Relaxed structures from a DFT study of BuSH adsorbed on bare C54-TiSi2(001)

They can include metastable forms and reference structures, such as a clean host or a free molecule. Learned potentials proposed many of the starting structures, and made any amorphous part.

A slab (4 C, 10 H, 1 S, 64 Si and 32 Ti atoms), relaxed in r2SCAN+rVV10 with the first 48 atoms held:
111
Lattice="12.5473 0 0 -1.763 12.492 0 0 0 27" pbc="T T F"
Si 4.962 0.254 5
Ti 2.242 0.781 5
Si 12.07 1.307 5
Si 9.447 1.816 5
Ti 6.727 2.342 5
Si 4.008 2.869 5
Si 1.384 3.377 5
Ti 11.212 3.904 5
Si 8.493 4.43 5
Si 5.869 4.939 5
Ti 3.15 5.465 5
Si 0.43 5.992 5
Si 10.354 6.5 5
Ti 7.635 7.027 5
Si 4.915 7.553 5
Si 2.292 8.062 5
Ti -0.428 8.588 5
Si 9.4 9.115 5
Si 6.776 9.623 5
Ti 4.057 10.15 5
Si 1.337 10.676 5
Si -1.286 11.184 5
Ti 8.542 11.711 5
Si 5.822 12.238 5
Ti 0 0 7.127
Si 9.828 0.527 7.127
Si 7.204 1.035 7.127
Ti 4.485 1.562 7.127
Si 1.765 2.088 7.127
Si 11.689 2.596 7.127
Ti 8.97 3.123 7.127
Si 6.25 3.65 7.127
Si 3.627 4.158 7.127
Ti 0.907 4.684 7.127
Si 10.735 5.211 7.127
Si 8.112 5.719 7.127
Ti 5.392 6.246 7.127
Si 2.673 6.773 7.127
Si 0.049 7.281 7.127
Ti 9.877 7.808 7.127
Si 7.157 8.334 7.127
Si 4.534 8.842 7.127
Ti 1.815 9.369 7.127
Si -0.905 9.896 7.127
Si 9.019 10.404 7.127
Ti 6.299 10.931 7.127
Si 3.58 11.457 7.127
Si 0.956 11.965 7.127
Ti 6.275 0 9.247
Ti 2.692 3.122 9.244
Ti -0.877 6.247 9.247
Ti 8.084 9.368 9.247
Si 9.88 11.415 9.248
Si 3.536 0.58 9.287
Si 0.905 1.075 9.275
Ti 10.759 1.561 9.343
Si 8.064 2.045 9.277
Si 5.433 2.548 9.284
Si -0.033 3.694 9.312
Si 9.874 4.199 9.251
Ti 7.18 4.685 9.339
Si 4.48 5.179 9.261
Si 1.854 5.667 9.292
Si 8.934 6.825 9.284
Si 6.302 7.314 9.262
Si 0.907 8.299 9.262
Si 10.821 8.79 9.286
Si 5.352 9.947 9.294
Si 2.727 10.437 9.261
Ti 0.029 10.93 9.34
Si 7.238 11.924 9.317
Ti 3.603 7.808 9.35
Si 11.256 0.014 11.355
Si 5.78 1.207 11.424
Ti 0.379 2.378 11.442
Si 10.255 3.11 11.365
Si 7.728 3.203 11.391
Ti 5.037 3.864 11.392
Ti 9.342 5.521 11.385
Si 6.657 6.193 11.393
Si 4.142 6.29 11.395
Ti 1.447 6.98 11.39
Ti 5.76 8.629 11.391
Si 3.058 9.328 11.397
Si 0.542 9.412 11.395
Ti 10.409 10.096 11.386
Ti 2.162 11.75 11.388
Si -0.529 12.411 11.389
Ti 8.584 0.748 11.473
Si 3.152 1.94 11.45
Si 2.296 4.315 11.459
Si -0.475 5.092 11.481
Si 11.248 7.443 11.462
Si 8.509 8.165 11.456
Si 7.677 10.514 11.49
Si 4.935 11.291 11.456
H 0.808 1.704 13.61
H -0.323 3.095 13.882
S 8.4 0.876 14.035
H 11.27 0.307 14.058
H 10.033 2.559 14.222
C 0.386 2.404 14.355
H 6.902 12.112 14.452
H 1.223 3.001 14.717
C 9.83 1.692 14.855
C 11.05 0.803 15.011
C 12.281 1.588 15.467
H 10.822 0.012 15.731
H 9.481 2.052 15.824
H 0.472 0.886 15.866
H 12.01 2.251 16.295

A slab (4 C, 10 H, 1 S, 64 Si and 32 Ti atoms), relaxed in r2SCAN+rVV10 with the first 48 atoms held:
111
Lattice="12.5473 0 0 -1.763 12.492 0 0 0 27" pbc="T T F"
Si 4.962 0.254 5
Ti 2.242 0.781 5
Si 12.07 1.307 5
Si 9.447 1.816 5
Ti 6.727 2.342 5
Si 4.008 2.869 5
Si 1.384 3.377 5
Ti 11.212 3.904 5
Si 8.493 4.43 5
Si 5.869 4.939 5
Ti 3.15 5.465 5
Si 0.43 5.992 5
Si 10.354 6.5 5
Ti 7.635 7.027 5
Si 4.915 7.553 5
Si 2.292 8.062 5
Ti -0.428 8.588 5
Si 9.4 9.115 5
Si 6.776 9.623 5
Ti 4.057 10.15 5
Si 1.337 10.676 5
Si -1.286 11.184 5
Ti 8.542 11.711 5
Si 5.822 12.238 5
Ti 0 0 7.127
Si 9.828 0.527 7.127
Si 7.204 1.035 7.127
Ti 4.485 1.562 7.127
Si 1.765 2.088 7.127
Si 11.689 2.596 7.127
Ti 8.97 3.123 7.127
Si 6.25 3.65 7.127
Si 3.627 4.158 7.127
Ti 0.907 4.684 7.127
Si 10.735 5.211 7.127
Si 8.112 5.719 7.127
Ti 5.392 6.246 7.127
Si 2.673 6.773 7.127
Si 0.049 7.281 7.127
Ti 9.877 7.808 7.127
Si 7.157 8.334 7.127
Si 4.534 8.842 7.127
Ti 1.815 9.369 7.127
Si -0.905 9.896 7.127
Si 9.019 10.404 7.127
Ti 6.299 10.931 7.127
Si 3.58 11.457 7.127
Si 0.956 11.965 7.127
Ti 11.652 6.255 9.247
Ti 8.09 9.37 9.247
Ti 4.521 12.483 9.247
Si 3.55 0.529 9.257
Si 0.915 1.061 9.28
Si 8.064 2.057 9.264
Si 5.427 2.545 9.312
Ti 2.694 3.125 9.298
Si -0.039 3.707 9.302
Si 9.874 4.191 9.263
Ti 7.175 4.681 9.347
Si 4.476 5.184 9.285
Si 1.846 5.716 9.258
Si 8.928 6.824 9.292
Si 6.295 7.318 9.257
Ti 3.607 7.803 9.33
Si 0.886 8.317 9.258
Si 10.819 8.801 9.29
Si 5.36 9.937 9.287
Si 2.743 10.42 9.258
Ti 0.022 10.933 9.326
Si 9.878 11.422 9.261
Si 7.248 11.913 9.289
Ti 10.766 1.568 9.355
Si 3.279 1.738 11.349
Si 11.272 0.033 11.393
Ti 8.595 0.728 11.391
Ti 0.386 2.391 11.419
Si 10.212 3.075 11.393
Si 7.67 3.158 11.401
Si 2.111 4.515 11.353
Ti 9.345 5.515 11.394
Si 6.687 6.221 11.376
Si 4.137 6.326 11.409
Ti 1.412 7.029 11.397
Ti 5.77 8.632 11.397
Si 3.078 9.266 11.381
Si 0.55 9.475 11.377
Ti 10.406 10.103 11.399
Ti 2.221 11.715 11.393
Si -0.494 12.414 11.402
Si 5.897 1.129 11.496
Ti 5.001 3.856 11.457
Si -0.493 5.095 11.48
Si 11.24 7.447 11.461
Si 8.504 8.194 11.473
Si 7.669 10.554 11.468
Si 4.94 11.275 11.453
H 0.521 1.676 13.607
H 0.58 3.474 13.844
S 5.058 3.904 14.037
H 3.039 1.787 14.075
H 2.73 4.329 14.095
C 0.434 2.506 14.336
H 5.461 2.655 14.349
H 11.957 2.48 14.71
C 3.378 3.786 14.788
C 2.911 2.357 15.003
C 1.45 2.272 15.452
H 3.413 4.334 15.731
H 3.553 1.886 15.754
H 1.276 1.282 15.881
H 1.271 2.992 16.259

A slab (4 C, 10 H, 1 S, 64 Si and 32 Ti atoms), relaxed in r2SCAN+rVV10 with the first 48 atoms held:
111
Lattice="12.5473 0 0 -1.763 12.492 0 0 0 27" pbc="T T F"
Si 4.962 0.254 5
Ti 2.242 0.781 5
Si 12.07 1.307 5
Si 9.447 1.816 5
Ti 6.727 2.342 5
Si 4.008 2.869 5
Si 1.384 3.377 5
Ti 11.212 3.904 5
Si 8.493 4.43 5
Si 5.869 4.939 5
Ti 3.15 5.465 5
Si 0.43 5.992 5
Si 10.354 6.5 5
Ti 7.635 7.027 5
Si 4.915 7.553 5
Si 2.292 8.062 5
Ti -0.428 8.588 5
Si 9.4 9.115 5
Si 6.776 9.623 5
Ti 4.057 10.15 5
Si 1.337 10.676 5
Si -1.286 11.184 5
Ti 8.542 11.711 5
Si 5.822 12.238 5
Ti 0 0 7.127
Si 9.828 0.527 7.127
Si 7.204 1.035 7.127
Ti 4.485 1.562 7.127
Si 1.765 2.088 7.127
Si 11.689 2.596 7.127
Ti 8.97 3.123 7.127
Si 6.25 3.65 7.127
Si 3.627 4.158 7.127
Ti 0.907 4.684 7.127
Si 10.735 5.211 7.127
Si 8.112 5.719 7.127
Ti 5.392 6.246 7.127
Si 2.673 6.773 7.127
Si 0.049 7.281 7.127
Ti 9.877 7.808 7.127
Si 7.157 8.334 7.127
Si 4.534 8.842 7.127
Ti 1.815 9.369 7.127
Si -0.905 9.896 7.127
Si 9.019 10.404 7.127
Ti 6.299 10.931 7.127
Si 3.58 11.457 7.127
Si 0.956 11.965 7.127
Ti 6.277 0.001 9.249
Ti 2.697 3.121 9.248
Si 9.877 4.202 9.248
Ti -0.877 6.246 9.247
Ti 8.087 9.368 9.246
Si 3.538 0.579 9.293
Si 0.907 1.079 9.277
Ti 10.757 1.562 9.345
Si 8.062 2.057 9.267
Si 5.43 2.543 9.291
Si -0.031 3.69 9.319
Ti 7.179 4.685 9.348
Si 4.483 5.18 9.261
Si 1.853 5.666 9.292
Si 8.933 6.826 9.288
Si 6.299 7.319 9.262
Ti 3.604 7.808 9.35
Si 0.907 8.301 9.264
Si 10.823 8.789 9.284
Si 5.354 9.949 9.292
Si 2.725 10.44 9.263
Ti 0.028 10.929 9.339
Si 9.886 11.415 9.251
Si 7.243 11.916 9.293
Si 11.278 0.019 11.368
Ti 8.602 0.736 11.394
Si 10.228 3.1 11.352
Si 7.713 3.172 11.403
Ti 5.04 3.866 11.387
Ti 9.336 5.516 11.386
Si 6.662 6.214 11.395
Si 4.149 6.292 11.396
Ti 1.444 6.981 11.39
Ti 5.762 8.642 11.39
Si 3.071 9.329 11.395
Si 0.557 9.421 11.396
Ti 10.42 10.095 11.383
Ti 2.18 11.757 11.398
Si -0.511 12.415 11.385
Si 5.854 1.181 11.471
Si 3.157 1.934 11.451
Ti 0.379 2.374 11.483
Si 2.276 4.323 11.453
Si -0.474 5.092 11.483
Si 11.238 7.448 11.454
Si 8.505 8.19 11.471
Si 7.683 10.548 11.469
Si 4.921 11.315 11.473
H 8.946 0.939 13.872
H 10.554 2.797 14.049
H 11.254 0.215 14.136
S 0.379 2.406 14.082
H 0.525 3.732 14.26
H 7.572 11.007 14.561
C 11.217 2.286 14.752
C 9.297 0.656 14.884
C 10.811 0.83 14.929
H 6.011 11.621 15.105
C 7.09 11.735 15.219
H 8.812 1.378 15.549
H 11.203 2.823 15.702
H 11.207 0.444 15.873
H 7.354 11.484 16.249

A slab (4 C, 10 H, 1 S, 64 Si and 32 Ti atoms), relaxed in rev-vdW-DF2 with the first 48 atoms held:
111
Lattice="12.6175 0 0 -1.7729 12.5619 0 0 0 27.1512" pbc="T T F"
Si 4.99 0.255 5.028
Ti 2.255 0.785 5.028
Si 12.138 1.314 5.028
Si 9.5 1.826 5.028
Ti 6.765 2.355 5.028
Si 4.03 2.885 5.028
Si 1.392 3.396 5.028
Ti 11.275 3.926 5.028
Si 8.541 4.455 5.028
Si 5.902 4.967 5.028
Ti 3.168 5.496 5.028
Si 0.432 6.026 5.028
Si 10.412 6.536 5.028
Ti 7.678 7.066 5.028
Si 4.942 7.595 5.028
Si 2.305 8.107 5.028
Ti -0.43 8.636 5.028
Si 9.453 9.166 5.028
Si 6.814 9.677 5.028
Ti 4.08 10.207 5.028
Si 1.344 10.736 5.028
Si -1.293 11.247 5.028
Ti 8.59 11.777 5.028
Si 5.855 12.306 5.028
Ti 0 0 7.167
Si 9.883 0.53 7.167
Si 7.244 1.041 7.167
Ti 4.51 1.571 7.167
Si 1.775 2.1 7.167
Si 11.755 2.611 7.167
Ti 9.02 3.141 7.167
Si 6.285 3.67 7.167
Si 3.647 4.181 7.167
Ti 0.912 4.71 7.167
Si 10.795 5.24 7.167
Si 8.157 5.751 7.167
Ti 5.422 6.281 7.167
Si 2.688 6.811 7.167
Si 0.049 7.322 7.167
Ti 9.932 7.852 7.167
Si 7.197 8.381 7.167
Si 4.559 8.892 7.167
Ti 1.825 9.421 7.167
Si -0.91 9.951 7.167
Si 9.069 10.462 7.167
Ti 6.334 10.992 7.167
Si 3.6 11.521 7.167
Si 0.961 12.032 7.167
Ti 6.31 0 9.307
Si 3.562 0.581 9.335
Si 0.906 1.072 9.329
Si 8.112 2.066 9.329
Si 5.455 2.571 9.33
Ti 2.705 3.141 9.297
Si 9.926 4.216 9.305
Si 4.506 5.216 9.313
Si 1.856 5.704 9.342
Ti -0.882 6.281 9.299
Si 8.992 6.858 9.333
Si 6.336 7.346 9.314
Si 0.916 8.353 9.316
Si 10.877 8.841 9.335
Ti 8.133 9.417 9.299
Si 5.392 9.992 9.339
Si 2.74 10.489 9.314
Si 9.944 11.481 9.3
Ti 10.818 1.569 9.387
Si -0.027 3.713 9.361
Ti 7.22 4.71 9.381
Ti 3.623 7.853 9.395
Ti 0.032 10.991 9.384
Si 7.272 11.989 9.364
Si 11.313 0.03 11.417
Si 10.315 3.107 11.432
Ti 5.046 3.894 11.446
Ti 9.404 5.543 11.442
Ti 1.446 7.029 11.446
Ti 5.806 8.663 11.445
Ti 10.46 10.157 11.441
Ti 2.193 11.815 11.44
Ti 8.631 0.758 11.515
Si 5.798 1.256 11.474
Si 3.165 1.937 11.513
Ti 0.386 2.384 11.49
Si 7.757 3.238 11.46
Si 2.282 4.351 11.52
Si -0.459 5.11 11.544
Si 6.702 6.198 11.457
Si 4.157 6.35 11.459
Si 11.297 7.492 11.527
Si 8.571 8.199 11.518
Si 3.085 9.364 11.465
Si 0.537 9.489 11.462
Si 5.02 11.316 11.504
Si -0.52 12.458 11.457
Si 7.712 10.57 11.559
H 0.791 1.715 13.651
H -0.343 3.111 13.971
H 11.301 0.292 14.075
S 8.419 0.886 14.065
H 10.076 2.563 14.272
C 0.367 2.396 14.425
H 6.894 12.182 14.498
H 1.213 2.981 14.811
C 9.869 1.682 14.901
C 11.085 0.779 15.043
C 12.33 1.542 15.514
H 9.077 12.532 15.755
H 0.454 0.816 15.885
H 9.518 2.035 15.882
H 12.069 2.183 16.374

A slab (4 C, 10 H, 1 S, 64 Si and 32 Ti atoms), relaxed in vdW-DF2 with the first 48 atoms held:
111
Lattice="12.8861 0 0 -1.8106 12.8293 0 0 0 27.729" pbc="T T F"
Si 5.096 0.261 5.135
Ti 2.303 0.802 5.135
Si 12.396 1.342 5.135
Si 9.702 1.865 5.135
Ti 6.909 2.405 5.135
Si 4.116 2.946 5.135
Si 1.421 3.468 5.135
Ti 11.515 4.009 5.135
Si 8.722 4.55 5.135
Si 6.028 5.072 5.135
Ti 3.235 5.613 5.135
Si 0.442 6.154 5.135
Si 10.634 6.676 5.135
Ti 7.841 7.217 5.135
Si 5.048 7.757 5.135
Si 2.354 8.28 5.135
Ti -0.44 8.82 5.135
Si 9.654 9.361 5.135
Si 6.959 9.883 5.135
Ti 4.166 10.424 5.135
Si 1.373 10.964 5.135
Si -1.321 11.486 5.135
Ti 8.773 12.027 5.135
Si 5.979 12.568 5.135
Ti 0 0 7.319
Si 10.093 0.541 7.319
Si 7.399 1.063 7.319
Ti 4.606 1.604 7.319
Si 1.813 2.144 7.319
Si 12.005 2.666 7.319
Ti 9.212 3.207 7.319
Si 6.419 3.749 7.319
Si 3.725 4.27 7.319
Ti 0.931 4.811 7.319
Si 11.025 5.352 7.319
Si 8.331 5.873 7.319
Ti 5.538 6.415 7.319
Si 2.745 6.956 7.319
Si 0.05 7.478 7.319
Ti 10.144 8.019 7.319
Si 7.35 8.559 7.319
Si 4.656 9.081 7.319
Ti 1.864 9.622 7.319
Si -0.929 10.163 7.319
Si 9.262 10.685 7.319
Ti 6.469 11.226 7.319
Si 3.677 11.766 7.319
Si 0.982 12.288 7.319
Si 4.685 5.294 9.431
Si 2.722 10.734 9.429
Si 3.611 0.629 9.476
Si 0.929 1.015 9.541
Ti 11.057 1.6 9.512
Si 5.609 2.576 9.472
Si 0.12 3.704 9.498
Si 10.035 4.313 9.459
Si 1.766 5.902 9.489
Si 9.121 7.03 9.512
Si 6.484 7.445 9.534
Ti 3.706 8.015 9.528
Si 0.922 8.592 9.531
Si 11.164 9.005 9.508
Si 5.635 10.127 9.488
Si 10.261 11.717 9.453
Si 7.263 12.339 9.516
Si 8.296 2.172 9.563
Ti 2.778 3.239 9.579
Ti 7.345 4.833 9.572
Ti 11.978 6.382 9.583
Ti 8.312 9.663 9.587
Ti 0.055 11.209 9.581
Ti 4.621 12.804 9.558
Si 8.909 12.333 11.338
Si 11.35 3.662 11.379
Si 3.482 5.973 11.441
Si 3.861 9.994 11.455
Ti 5.17 3.933 11.572
Ti 9.632 5.67 11.609
Ti 1.216 7.147 11.634
Ti 6.181 8.901 11.636
Ti 10.67 10.361 11.611
Ti 2.246 12.087 11.564
Si 5.839 1.426 11.692
Si 3.385 1.756 11.724
Ti 0.689 2.425 11.654
Si 8.144 3.447 11.681
Si 11.383 7.882 11.747
Si 1.126 9.731 11.748
Si -0.801 12.631 11.702
Ti 8.552 0.827 11.763
Si 6.191 6.32 11.755
Si 8.898 8.144 11.753
Si 4.746 12.092 12.404
Si 2.678 3.893 12.5
Si -0.795 5.748 12.531
Si 8.21 10.27 12.549
H 0.723 1.879 14.17
H 11.603 0.262 14.339
S 8.65 1.083 14.412
H 10.552 2.543 14.41
H 7.002 12.644 14.859
H -0.134 3.211 14.984
C 10.253 1.766 15.114
C 0.463 2.311 15.148
C 11.338 0.698 15.308
H 1.403 2.616 15.612
H 9.125 12.715 15.923
C 12.611 1.255 15.989
H 9.991 2.24 16.062
H 0.4 0.416 16.183
H 12.349 1.679 16.965

A slab (4 C, 10 H, 1 S, 64 Si and 32 Ti atoms), relaxed in optB88-vdW with the first 48 atoms held:
111
Lattice="12.6778 0 0 -1.7814 12.6219 0 0 0 27.2808" pbc="T T F"
Si 5.014 0.257 5.052
Ti 2.265 0.789 5.052
Si 12.195 1.321 5.052
Si 9.545 1.835 5.052
Ti 6.797 2.366 5.052
Si 4.05 2.899 5.052
Si 1.398 3.412 5.052
Ti 11.329 3.945 5.052
Si 8.581 4.476 5.052
Si 5.93 4.99 5.052
Ti 3.183 5.522 5.052
Si 0.434 6.054 5.052
Si 10.462 6.568 5.052
Ti 7.714 7.1 5.052
Si 4.966 7.632 5.052
Si 2.316 8.146 5.052
Ti -0.433 8.677 5.052
Si 9.498 9.21 5.052
Si 6.847 9.723 5.052
Ti 4.099 10.256 5.052
Si 1.351 10.787 5.052
Si -1.299 11.3 5.052
Ti 8.631 11.833 5.052
Si 5.883 12.365 5.052
Ti 0 0 7.201
Si 9.93 0.532 7.201
Si 7.279 1.046 7.201
Ti 4.532 1.578 7.201
Si 1.783 2.11 7.201
Si 11.811 2.623 7.201
Ti 9.063 3.156 7.201
Si 6.315 3.688 7.201
Si 3.665 4.201 7.201
Ti 0.916 4.733 7.201
Si 10.847 5.265 7.201
Si 8.196 5.779 7.201
Ti 5.448 6.311 7.201
Si 2.701 6.843 7.201
Si 0.049 7.357 7.201
Ti 9.98 7.889 7.201
Si 7.231 8.421 7.201
Si 4.581 8.934 7.201
Ti 1.834 9.466 7.201
Si -0.914 9.999 7.201
Si 9.113 10.512 7.201
Ti 6.364 11.045 7.201
Si 3.617 11.576 7.201
Si 0.966 12.089 7.201
Ti 6.339 0.004 9.334
Ti 2.719 3.152 9.332
Si 9.967 4.232 9.343
Ti -0.884 6.315 9.338
Ti 8.167 9.461 9.34
Si 9.994 11.54 9.337
Si 3.573 0.594 9.368
Si 0.906 1.083 9.369
Ti 10.871 1.577 9.425
Si 8.155 2.067 9.372
Si 5.489 2.567 9.368
Si -0.021 3.736 9.405
Ti 7.255 4.734 9.441
Si 4.536 5.239 9.351
Si 1.866 5.721 9.387
Si 9.032 6.9 9.361
Si 6.358 7.388 9.357
Ti 3.64 7.89 9.441
Si 0.927 8.386 9.358
Si 10.929 8.876 9.364
Si 5.416 10.056 9.39
Si 2.745 10.539 9.351
Ti 0.029 11.043 9.445
Si 7.3 12.048 9.414
Si 5.797 1.226 11.538
Ti 0.402 2.413 11.521
Si 7.854 3.233 11.507
Si 10.415 3.159 11.479
Ti 5.111 3.907 11.467
Ti 9.423 5.57 11.46
Si 4.151 6.334 11.511
Si 6.688 6.263 11.515
Ti 1.45 7.04 11.479
Ti 5.833 8.728 11.48
Si 3.124 9.449 11.515
Si 0.587 9.499 11.518
Ti 10.535 10.205 11.462
Ti 2.163 11.87 11.461
Si -0.586 12.545 11.508
Si 9.532 12.611 11.463
Ti 8.66 0.754 11.565
Si 3.216 1.953 11.572
Si 2.354 4.301 11.614
Si 11.323 7.556 11.571
Si 8.644 8.201 11.56
Si 4.978 11.448 11.591
Si -0.529 5.226 11.653
Si 7.812 10.52 11.675
H 0.746 1.787 13.731
H 11.372 0.295 14.143
S 8.472 0.861 14.133
H -0.362 3.168 14.132
H 10.127 2.545 14.333
C 0.345 2.433 14.542
H 6.96 12.216 14.541
H 1.203 2.989 14.937
C 9.924 1.67 14.963
C 11.144 0.771 15.11
C 12.383 1.533 15.603
H 9.124 12.58 15.811
H 0.453 0.803 15.943
H 9.572 2.024 15.94
H 12.12 2.138 16.485

The free adsorbate (4 C, 10 H and 1 S atoms), relaxed in optB88-vdW:
15
pbc="F F F"
C -2.187 0.083 0.16
C -0.828 -0.615 0.166
C 0.321 0.336 -0.185
C 1.676 -0.362 -0.171
S 3.085 0.706 -0.658
H -2.211 0.903 0.887
H -2.406 0.508 -0.827
H -2.996 -0.612 0.411
H -0.837 -1.45 -0.549
H -0.643 -1.058 1.155
H 0.151 0.778 -1.177
H 0.335 1.172 0.53
H 1.696 -1.179 -0.904
H 1.881 -0.803 0.811
H 2.962 1.594 0.352

A slab (64 Si and 32 Ti atoms), relaxed in vdW-DF2 with the first 48 atoms held:
96
Lattice="12.8861 0 0 -1.8106 12.8293 0 0 0 27.729" pbc="T T F"
Si 5.096 0.261 5.135
Ti 2.303 0.802 5.135
Si 12.396 1.342 5.135
Si 9.702 1.865 5.135
Ti 6.909 2.405 5.135
Si 4.116 2.946 5.135
Si 1.421 3.468 5.135
Ti 11.515 4.009 5.135
Si 8.722 4.55 5.135
Si 6.028 5.072 5.135
Ti 3.235 5.613 5.135
Si 0.442 6.154 5.135
Si 10.634 6.676 5.135
Ti 7.841 7.217 5.135
Si 5.048 7.757 5.135
Si 2.354 8.28 5.135
Ti -0.44 8.82 5.135
Si 9.654 9.361 5.135
Si 6.959 9.883 5.135
Ti 4.166 10.424 5.135
Si 1.373 10.964 5.135
Si -1.321 11.486 5.135
Ti 8.773 12.027 5.135
Si 5.979 12.568 5.135
Ti 0 0 7.319
Si 10.093 0.541 7.319
Si 7.399 1.063 7.319
Ti 4.606 1.604 7.319
Si 1.813 2.144 7.319
Si 12.005 2.666 7.319
Ti 9.212 3.207 7.319
Si 6.419 3.749 7.319
Si 3.725 4.27 7.319
Ti 0.931 4.811 7.319
Si 11.025 5.352 7.319
Si 8.331 5.873 7.319
Ti 5.538 6.415 7.319
Si 2.745 6.956 7.319
Si 0.05 7.478 7.319
Ti 10.144 8.019 7.319
Si 7.35 8.559 7.319
Si 4.656 9.081 7.319
Ti 1.864 9.622 7.319
Si -0.929 10.163 7.319
Si 9.262 10.685 7.319
Ti 6.469 11.226 7.319
Si 3.677 11.766 7.319
Si 0.982 12.288 7.319
Si 10.07 4.319 9.434
Si 2.722 10.732 9.434
Si 3.609 0.637 9.473
Si 0.902 1.017 9.545
Ti 11.029 1.616 9.522
Si 8.249 2.184 9.524
Si 5.623 2.598 9.521
Si 0.09 3.715 9.501
Si 4.719 5.299 9.462
Si 1.744 5.908 9.477
Si 9.146 7.052 9.473
Si 6.44 7.431 9.546
Ti 3.682 8.031 9.521
Si 0.901 8.6 9.526
Si 11.159 9.015 9.519
Si 5.627 10.13 9.502
Si 10.257 11.714 9.462
Si 7.283 12.323 9.476
Ti 2.763 3.248 9.584
Ti 7.4 4.803 9.588
Ti 11.967 6.391 9.576
Ti 8.301 9.663 9.584
Ti 0.052 11.218 9.586
Ti 4.619 12.805 9.576
Si 3.378 5.916 11.374
Si 8.917 12.332 11.375
Si 11.239 3.611 11.467
Si 3.884 10.018 11.47
Ti 8.512 0.735 11.633
Ti 0.626 2.434 11.634
Ti 5.126 3.952 11.627
Ti 9.593 5.682 11.562
Ti 1.163 7.149 11.633
Ti 6.163 8.851 11.634
Ti 10.663 10.366 11.627
Ti 2.244 12.095 11.562
Si 3.341 1.737 11.7
Si 8.569 3.31 11.742
Si 6.589 6.242 11.721
Si 8.874 8.151 11.699
Si 1.211 9.725 11.743
Si -0.759 12.656 11.717
Si 5.814 1.451 11.777
Si 11.35 7.867 11.769
Si 2.634 3.856 12.523
Si 12.063 5.726 12.515
Si 8.171 10.271 12.522
Si 4.716 12.135 12.508

A slab (64 Si and 32 Ti atoms), relaxed in optB88-vdW with the first 48 atoms held:
96
Lattice="12.6778 0 0 -1.7814 12.6219 0 0 0 27.2808" pbc="T T F"
Si 5.014 0.257 5.052
Ti 2.265 0.789 5.052
Si 12.195 1.321 5.052
Si 9.545 1.835 5.052
Ti 6.797 2.366 5.052
Si 4.05 2.899 5.052
Si 1.398 3.412 5.052
Ti 11.329 3.945 5.052
Si 8.581 4.476 5.052
Si 5.93 4.99 5.052
Ti 3.183 5.522 5.052
Si 0.434 6.054 5.052
Si 10.462 6.568 5.052
Ti 7.714 7.1 5.052
Si 4.966 7.632 5.052
Si 2.316 8.146 5.052
Ti -0.433 8.677 5.052
Si 9.498 9.21 5.052
Si 6.847 9.723 5.052
Ti 4.099 10.256 5.052
Si 1.351 10.787 5.052
Si -1.299 11.3 5.052
Ti 8.631 11.833 5.052
Si 5.883 12.365 5.052
Ti 0 0 7.201
Si 9.93 0.532 7.201
Si 7.279 1.046 7.201
Ti 4.532 1.578 7.201
Si 1.783 2.11 7.201
Si 11.811 2.623 7.201
Ti 9.063 3.156 7.201
Si 6.315 3.688 7.201
Si 3.665 4.201 7.201
Ti 0.916 4.733 7.201
Si 10.847 5.265 7.201
Si 8.196 5.779 7.201
Ti 5.448 6.311 7.201
Si 2.701 6.843 7.201
Si 0.049 7.357 7.201
Ti 9.98 7.889 7.201
Si 7.231 8.421 7.201
Si 4.581 8.934 7.201
Ti 1.834 9.466 7.201
Si -0.914 9.999 7.201
Si 9.113 10.512 7.201
Ti 6.364 11.045 7.201
Si 3.617 11.576 7.201
Si 0.966 12.089 7.201
Ti 6.34 0.003 9.337
Ti 2.722 3.152 9.336
Ti -0.889 6.314 9.336
Ti 8.171 9.464 9.336
Si 3.58 0.591 9.371
Si 0.909 1.08 9.358
Ti 10.87 1.578 9.434
Si 8.153 2.076 9.358
Si 5.484 2.565 9.371
Si -0.03 3.744 9.387
Si 9.969 4.228 9.353
Si 4.541 5.238 9.352
Si 1.861 5.722 9.386
Si 9.028 6.903 9.37
Si 6.357 7.391 9.358
Ti 3.641 7.888 9.437
Si 0.926 8.386 9.359
Si 10.931 8.875 9.37
Si 5.421 10.055 9.387
Si 2.74 10.539 9.352
Si 9.988 11.55 9.353
Si 7.311 12.035 9.387
Ti 7.255 4.733 9.453
Ti 0.026 11.044 9.454
Si 11.367 0.021 11.511
Ti 8.675 0.73 11.483
Ti 0.388 2.428 11.481
Si 10.376 3.135 11.509
Si 7.839 3.192 11.516
Ti 5.102 3.903 11.466
Ti 9.41 5.565 11.465
Si 4.133 6.328 11.509
Si 6.672 6.276 11.515
Ti 1.447 7.037 11.481
Ti 5.832 8.738 11.481
Si 3.15 9.449 11.509
Si 0.61 9.5 11.516
Ti 10.55 10.213 11.464
Ti 2.18 11.875 11.466
Si -0.556 12.587 11.516
Si 5.869 1.217 11.579
Si 3.194 1.938 11.578
Si 2.352 4.278 11.631
Si -0.518 5.191 11.633
Si 11.317 7.531 11.575
Si 8.643 8.248 11.575
Si 7.796 10.587 11.632
Si 4.932 11.5 11.633
